Relaxed structures from a DFT study of Cl on O's site in amorphous Ga-Zn oxide (Ga:Zn = 1:1)

They can include metastable forms and reference structures, such as a clean host or a free molecule. Learned potentials proposed many of the starting structures, and made any amorphous part.

A periodic cell (ClGa36O89Zn36, charge -1), relaxed in HSE06:
162
Lattice="12.613 0 0 0 12.613 0 0 0 12.613" pbc="T T T"
Ga 12.242 5.825 0.025
O 12.29 10.584 0.029
O 10.207 0.744 0.138
O 4.082 6.319 0.206
O 6.839 1.157 0.455
O 0.025 7.537 0.697
O 8.28 11.368 0.7
Zn 6.887 3.064 0.764
O 6.908 8.782 1.02
Zn 9.199 5.13 1.085
O 4.392 0.091 1.221
O 0.868 3.16 1.227
Ga 6.212 12.174 1.174
Zn 4.083 1.971 1.339
Zn 8.821 8.477 1.295
O 11.163 5.107 1.359
Zn 0.299 1.296 1.488
Ga 4.566 5.23 1.527
Zn 4.407 8.113 1.539
Zn 9.463 1.712 1.64
Zn 2.772 11.757 1.731
O 8.499 3.422 1.751
Ga 12.344 10.975 1.782
O 5.357 3.6 1.887
O 0.972 12.278 2.074
O 8.768 6.705 2.319
O 11.309 1.992 2.448
Ga 0.561 7.885 2.439
Ga 9.088 11.425 2.366
O 3.036 5.083 2.548
O 5.426 6.606 2.457
O 10.879 11.706 2.549
Ga 1.961 3.637 2.638
Ga 11.644 3.79 2.562
O 2.418 8.036 2.766
Zn 6.647 9.515 2.812
O 6.461 11.48 2.843
O 2.97 2.165 2.91
O 8.847 9.682 2.918
O 8.766 0.51 3.042
O 12.572 9.563 2.989
Ga 7.109 6.766 3.213
O 4.663 9.486 3.17
Zn 10.388 6.372 3.508
O 12.346 6.69 3.57
O 0.505 3.99 3.697
Zn 11.03 0.562 3.825
Zn 5.763 3.813 3.795
Zn 8.501 3.777 3.776
O 10.334 4.371 3.827
Zn 3.151 6.521 3.825
O 2.951 11.25 3.765
Zn 7.091 0.725 3.994
Ga 4.858 11.381 3.96
Ga 3.038 9.328 4.131
O 5.092 0.628 4.159
O 7.127 5.222 4.209
O 7.154 8.283 4.293
Ga 3.736 1.791 4.574
O 7.198 2.613 4.593
Ga 8.902 9.014 4.723
Ga 12.056 10.125 4.748
Ga 0.477 5.516 4.79
O 9.789 7.4 5.032
O 12.448 11.97 4.966
O 10.284 10.284 5.149
O 4.424 3.452 5.16
O 2.15 5.881 5.298
Zn 1.818 12.045 5.262
O 10.452 1.657 5.441
O 2.368 1.208 5.534
Cl 4.859 7.022 5.482
Zn 10.701 3.612 5.664
O 5.413 10.802 5.668
O 7.622 12.604 5.775
O 0.192 8.99 5.901
Zn 6.917 5.699 6.082
O 12.13 4.845 6.173
Zn 6.33 9.088 6.218
Zn 6.125 2.706 6.261
Zn 3.195 4.605 6.311
Ga 8.982 1.009 6.378
Ga 1.904 9.253 6.393
O 8.18 9.684 6.387
Zn 11.774 0.322 6.521
O 9.292 4.694 6.485
Ga 9.518 6.522 6.617
Ga 6.064 12.194 6.692
O 5.215 1.219 6.949
Ga 9.683 10.569 6.892
O 2.114 11.014 6.994
O 7.827 6.975 7.152
O 6.548 4.252 7.312
Zn 2.094 1.665 7.366
O 9.985 12.334 7.365
O 2.164 3.57 7.549
O 0.281 1.14 7.679
O 8.489 1.988 7.82
O 10.946 6.804 7.793
Ga 12.1 5.337 7.918
O 3.925 5.606 7.896
Zn 4.018 7.513 7.855
Zn 8.454 3.903 8.032
O 2.254 8.311 7.982
O 5.596 8.616 8.028
O 10.748 9.934 8.222
O 5.918 11.972 8.535
Ga 5.31 4.715 8.636
O 3.01 0.584 8.732
Ga 4.788 1.007 8.768
O 11.331 3.931 8.8
Ga 2.302 11.49 8.774
O 0.97 5.862 8.88
Zn 7.152 7.584 8.907
Ga 10.791 8.256 8.913
Zn 12.426 2.253 9.079
Zn 9.304 0.903 9.157
O 4.884 2.973 9.183
Ga 2.158 4.375 9.156
Zn 5.444 10.199 9.187
Ga 1.214 7.658 9.369
Zn 11.496 11.361 9.472
O 9.113 7.89 9.643
O 6.351 5.856 9.677
O 0.77 11.346 9.794
O 11.094 0.894 9.889
O 8.762 4.22 9.927
O 3.628 10.641 9.893
O 12.247 8.356 10.038
O 1.218 3.1 10.172
Ga 10.554 4.325 10.429
O 3.463 4.787 10.435
O 6.848 9.277 10.472
O 8.203 0.384 10.644
O 4.933 0.997 10.735
Zn 8.78 9.517 10.723
O 10.013 10.95 10.717
O 2.335 7.675 10.825
Ga 7.31 4.884 10.896
Ga 4.472 3.139 10.99
O 11.095 5.942 11.17
Ga 6.581 0.524 11.329
Zn 9.437 6.937 11.348
Zn 2.953 9.457 11.387
Ga 11.369 1.524 11.595
Ga 2.78 6.066 11.623
Zn 4.008 11.993 11.554
O 6.159 3.654 11.661
Zn 0.876 11.831 11.676
O 11.171 3.29 11.755
Ga 9.25 12.061 11.922
Ga 1.411 3.114 12.009
Zn 11.774 8.868 12.008
O 5.945 11.425 12.039
O 0.507 1.174 12.095
O 1.255 5.122 12.136
Ga 6.135 9.491 12.145
O 8.179 5.775 12.21
O 3.278 2.781 12.347
O 9.824 8.575 12.306
O 2.529 11.154 12.42
O 4.426 9.086 12.533

A periodic cell (Ga36O90Zn36), relaxed in r2SCAN:
162
Lattice="12.613 0 0 0 12.613 0 0 0 12.613" pbc="T T T"
Ga 12.23 5.768 0.017
O 10.257 0.631 0.221
O 4.18 6.286 0.181
O 6.833 1.111 0.572
O 0.026 7.48 0.654
O 8.418 11.123 0.683
Zn 6.869 3.047 0.805
O 6.793 8.675 1.1
O 4.251 0.117 1.208
Zn 9.121 5.119 1.152
Zn 4.016 2.012 1.339
O 0.796 3.154 1.25
Zn 8.724 8.416 1.328
Ga 6.032 12.202 1.269
O 11.116 5.133 1.4
Zn 0.283 1.28 1.544
Zn 9.403 1.69 1.633
Ga 4.482 5.201 1.557
Zn 4.409 8.131 1.555
Ga 12.207 10.981 1.629
O 8.459 3.403 1.825
Zn 2.688 11.725 1.773
O 5.312 3.592 1.906
O 0.878 12.21 2.072
O 11.263 1.967 2.448
O 8.614 6.657 2.409
Ga 0.55 7.82 2.398
Ga 9.052 11.342 2.391
O 2.885 5.097 2.454
Ga 11.6 3.769 2.569
Ga 1.904 3.608 2.663
O 5.168 6.575 2.745
O 2.4 8.012 2.742
O 12.449 9.493 2.719
O 10.86 11.549 2.73
O 2.904 2.123 2.919
Zn 6.603 9.475 2.89
O 6.474 11.452 2.855
O 8.779 0.45 3.041
O 8.75 9.607 3.018
O 4.607 9.537 3.109
Ga 6.989 6.731 3.386
Zn 10.387 6.326 3.507
O 12.351 6.702 3.633
O 0.459 3.959 3.735
Zn 10.949 0.574 3.827
Zn 5.78 3.751 3.788
Zn 3.283 6.521 3.768
Zn 8.497 3.797 3.927
O 10.318 4.349 3.866
O 2.913 11.231 3.851
Zn 7.105 0.683 4
Ga 2.906 9.319 4.03
Ga 4.84 11.342 4.009
O 5.087 0.603 4.09
O 6.974 5.22 4.419
Ga 12.137 10.242 4.43
O 6.99 8.254 4.454
Ga 3.734 1.743 4.565
O 7.199 2.572 4.581
Ga 0.558 5.503 4.796
Ga 8.918 8.91 4.77
O 12.427 12.03 4.944
O 9.654 7.233 5.03
O 1.083 9.393 5.035
O 4.447 3.388 5.137
O 2.281 5.869 5.226
O 10.549 9.902 5.229
Zn 1.776 12.042 5.315
O 10.456 1.646 5.453
O 2.401 1.18 5.589
Zn 10.809 3.57 5.684
O 3.487 8.589 5.676
O 5.462 10.83 5.693
O 7.655 12.596 5.784
Zn 3.318 4.6 6.233
O 12.244 4.809 6.205
Zn 6.369 9.133 6.236
Zn 6.172 2.652 6.267
Zn 6.575 5.683 6.295
Ga 9.042 0.94 6.431
O 8.277 9.689 6.378
Zn 11.834 0.347 6.535
O 9.377 4.563 6.556
Ga 9.391 6.392 6.638
Ga 2 9.293 6.627
Ga 6.119 12.191 6.741
Ga 9.857 10.464 6.867
O 5.219 1.192 6.959
O 2.065 11.05 7.097
O 4.637 5.789 7.214
O 7.727 6.916 7.18
O 10.102 12.236 7.329
Zn 2.16 1.759 7.392
O 6.657 4.08 7.42
Zn 4.026 7.628 7.396
O 0.297 1.367 7.57
O 2.444 3.661 7.62
O 10.878 6.766 7.769
O 8.542 1.848 7.913
Ga 12.012 5.298 7.94
O 5.606 8.641 7.985
Zn 8.513 3.771 8.088
O 2.162 8.193 8.069
O 10.925 9.807 8.187
Ga 5.317 4.697 8.606
O 5.939 11.964 8.587
O 3.019 0.645 8.782
Ga 4.822 1.005 8.797
O 11.286 3.882 8.846
O 0.893 5.806 8.925
Zn 7.073 7.552 8.934
Ga 2.334 11.554 8.858
Ga 10.734 8.168 8.963
Zn 12.349 2.191 9.118
Zn 9.324 0.761 9.241
O 4.879 2.966 9.191
Ga 2.033 4.321 9.239
Zn 5.434 10.178 9.206
Ga 1.155 7.581 9.485
Zn 11.52 11.22 9.507
O 6.298 5.833 9.709
O 9.053 7.838 9.674
O 0.774 11.367 9.805
O 11.126 0.819 9.942
O 3.634 10.658 9.942
O 8.729 4.161 9.986
O 12.182 8.291 10.112
O 1.181 3.008 10.192
O 3.485 4.873 10.285
Ga 10.511 4.265 10.485
O 6.789 9.247 10.513
O 9.927 10.903 10.583
O 8.239 0.377 10.773
O 4.954 0.987 10.791
Zn 8.715 9.46 10.768
Ga 7.272 4.857 10.921
O 2.285 7.659 10.921
Ga 4.481 3.102 10.988
O 11.061 5.895 11.182
Ga 6.601 0.494 11.42
Zn 9.4 6.885 11.39
Zn 2.908 9.443 11.405
Ga 2.826 6.042 11.629
Zn 3.983 11.978 11.609
Ga 11.364 1.47 11.653
O 6.144 3.607 11.7
Zn 0.865 11.854 11.672
O 11.167 3.244 11.818
Ga 1.364 3.079 12.039
Zn 11.726 8.813 12.043
Ga 9.32 11.945 11.951
O 0.525 1.164 12.142
O 1.265 5.081 12.093
O 5.927 11.41 12.146
Ga 6.106 9.474 12.205
O 3.255 2.846 12.34
O 8.124 5.752 12.256
O 9.768 8.527 12.355
O 4.38 9.078 12.544
O 12.104 10.651 12.484
O 2.472 11.119 12.451
